Relaxed structures: Fm-3m Pb(111) on Fm-3m TaN(100)

7 cells of Pb(111) on 8 of TaN(100), with [1-21] along [011]; the film is strained by +2.1% and +1.1% in the plane and −1.8% along its normal. The learned potential PET-MAD placed the film on the substrate, for up to three pairs of terminations. DFT then relaxed up to 6 Å on each side of the interface, with the rest of the substrate held and the rest of the film rigid, and the same atoms of each slab alone.

The interface (N48Pb35Ta48), relaxed in r2SCAN+rVV10:
131
Lattice="-6.2063 0 0 -3.1032 -12.4126 0 0 0 40.32" pbc="T T F"
N -6.484 -9.41 7.443
N -3.381 -9.41 7.443
N -6.484 -6.307 7.443
N -3.381 -6.307 7.443
N -6.484 -3.204 7.443
N -3.381 -3.204 7.443
N -3.381 -0.101 7.443
N -0.277 -0.101 7.443
Ta -8.037 -10.965 7.804
Ta -4.934 -10.965 7.804
Ta -8.037 -7.862 7.804
Ta -4.934 -7.862 7.804
Ta -4.934 -4.759 7.804
Ta -1.831 -4.759 7.804
Ta -4.934 -1.655 7.804
Ta -1.831 -1.655 7.804
Ta -6.444 -9.388 9.73
Ta -3.341 -9.388 9.73
Ta -6.444 -6.285 9.73
Ta -3.341 -6.285 9.73
Ta -6.444 -3.182 9.73
Ta -3.341 -3.182 9.73
Ta -3.341 -0.079 9.73
Ta -0.238 -0.079 9.73
N -7.995 -10.936 9.981
N -4.892 -10.936 9.981
N -7.995 -7.833 9.981
N -4.892 -7.833 9.981
N -4.892 -4.73 9.981
N -1.789 -4.73 9.981
N -4.892 -1.627 9.981
N -1.789 -1.627 9.981
N -6.507 -9.402 11.984
N -3.404 -9.402 11.984
N -6.507 -6.299 11.984
N -3.404 -6.299 11.984
N -6.507 -3.196 11.984
N -3.404 -3.196 11.984
N -3.404 -0.093 11.984
N -0.301 -0.093 11.984
Ta -8.05 -10.951 12.196
Ta -4.947 -10.951 12.196
Ta -8.05 -7.848 12.196
Ta -4.947 -7.848 12.196
Ta -4.947 -4.744 12.196
Ta -1.844 -4.744 12.196
Ta -4.947 -1.641 12.196
Ta -1.844 -1.641 12.196
Ta -6.607 -9.428 14.19
Ta -3.241 -9.326 14.211
Ta -3.302 -6.382 14.192
Ta -6.342 -6.163 14.2
Ta -6.316 -3.287 14.207
Ta -3.358 -3.084 14.188
Ta -3.246 -0.114 14.217
Ta -0.418 -0.058 14.19
N -8.037 -11.071 14.403
N -4.911 -10.803 14.388
N -4.94 -7.893 14.382
N -7.885 -7.74 14.446
N -4.718 -4.752 14.424
N -1.822 -4.714 14.407
N -1.712 -1.744 14.423
N -4.944 -1.541 14.405
N -6.597 -9.476 16.424
N -3.247 -9.341 16.448
N -3.365 -3.045 16.443
N -0.412 -0.03 16.415
N -3.357 -6.418 16.459
N -6.349 -6.194 16.484
N -6.362 -3.281 16.468
N -3.262 -0.076 16.488
Ta -8.08 -11.079 16.63
Ta -4.921 -10.779 16.613
Ta -4.97 -7.972 16.6
Ta -4.67 -4.723 16.626
Ta -1.856 -4.729 16.628
Ta -1.704 -1.708 16.645
Ta -4.986 -1.506 16.623
Ta -7.877 -7.785 16.667
Ta -3.323 -9.435 18.646
Ta -6.427 -9.322 18.648
Ta -6.406 -3.109 18.649
Ta -6.473 -6.322 18.661
Ta -3.197 -6.255 18.675
Ta -3.216 -3.25 18.662
Ta -3.406 -0.092 18.658
Ta -0.186 -0.128 18.662
N -4.886 -10.977 18.771
N -7.966 -10.916 18.844
N -4.808 -7.786 18.764
N -4.862 -4.757 18.753
N -1.796 -1.59 18.848
N -8.021 -7.878 18.896
N -1.668 -4.715 18.912
N -4.806 -1.697 18.855
Pb -6.331 -7.959 21.649
Pb -6.328 -11.513 21.669
Pb -3.38 -9.636 21.734
Pb -3.406 -6.128 21.746
Pb -6.305 -4.334 21.68
Pb -3.292 -2.628 21.723
Pb -6.37 -0.764 21.711
Pb -8.414 -11.42 24.319
Pb -2.172 -7.879 24.279
Pb -2.188 -4.356 24.328
Pb -5.368 -9.688 24.449
Pb -5.364 -2.565 24.431
Pb -2.237 -0.82 24.399
Pb -5.383 -6.125 24.491
Pb -4.273 -11.421 27.239
Pb -7.377 -9.648 27.239
Pb -4.273 -7.874 27.239
Pb -7.377 -6.101 27.239
Pb -4.273 -4.328 27.239
Pb -1.17 -2.555 27.239
Pb -4.273 -0.781 27.239
Pb -6.332 -11.423 30.121
Pb -3.229 -9.65 30.121
Pb -6.332 -7.877 30.121
Pb -3.229 -6.103 30.121
Pb -6.332 -4.33 30.121
Pb -3.229 -2.557 30.121
Pb -6.332 -0.784 30.121
Pb -8.387 -11.424 32.823
Pb -5.284 -9.651 32.823
Pb -2.181 -7.877 32.823
Pb -5.284 -6.104 32.823
Pb -2.181 -4.331 32.823
Pb -5.284 -2.558 32.823
Pb -2.181 -0.784 32.823

The strained slab of Fm-3m Pb(111) alone (Pb35), relaxed in r2SCAN+rVV10:
35
Lattice="-6.2063 0 0 -3.1032 -12.4126 0 0 0 25.6" pbc="T T F"
Pb -6.283 -11.434 7.307
Pb -3.195 -9.665 7.308
Pb -6.293 -7.883 7.31
Pb -3.189 -6.114 7.309
Pb -6.299 -4.34 7.309
Pb -3.188 -2.568 7.309
Pb -6.298 -0.793 7.308
Pb -8.353 -11.438 9.952
Pb -5.253 -9.662 9.956
Pb -2.149 -7.893 9.954
Pb -5.251 -6.115 9.955
Pb -2.153 -4.345 9.956
Pb -5.255 -2.571 9.953
Pb -2.154 -0.799 9.956
Pb -4.21 -11.466 12.79
Pb -7.313 -9.693 12.79
Pb -4.21 -7.919 12.79
Pb -7.313 -6.146 12.79
Pb -4.21 -4.373 12.79
Pb -1.106 -2.6 12.79
Pb -4.209 -0.826 12.79
Pb -6.268 -11.468 15.671
Pb -3.165 -9.695 15.671
Pb -6.268 -7.922 15.671
Pb -3.165 -6.148 15.671
Pb -6.268 -4.375 15.671
Pb -3.165 -2.602 15.671
Pb -6.268 -0.829 15.671
Pb -8.324 -11.469 18.374
Pb -5.22 -9.696 18.374
Pb -2.117 -7.922 18.374
Pb -5.22 -6.149 18.374
Pb -2.117 -4.376 18.374
Pb -5.22 -2.603 18.374
Pb -2.117 -0.83 18.374
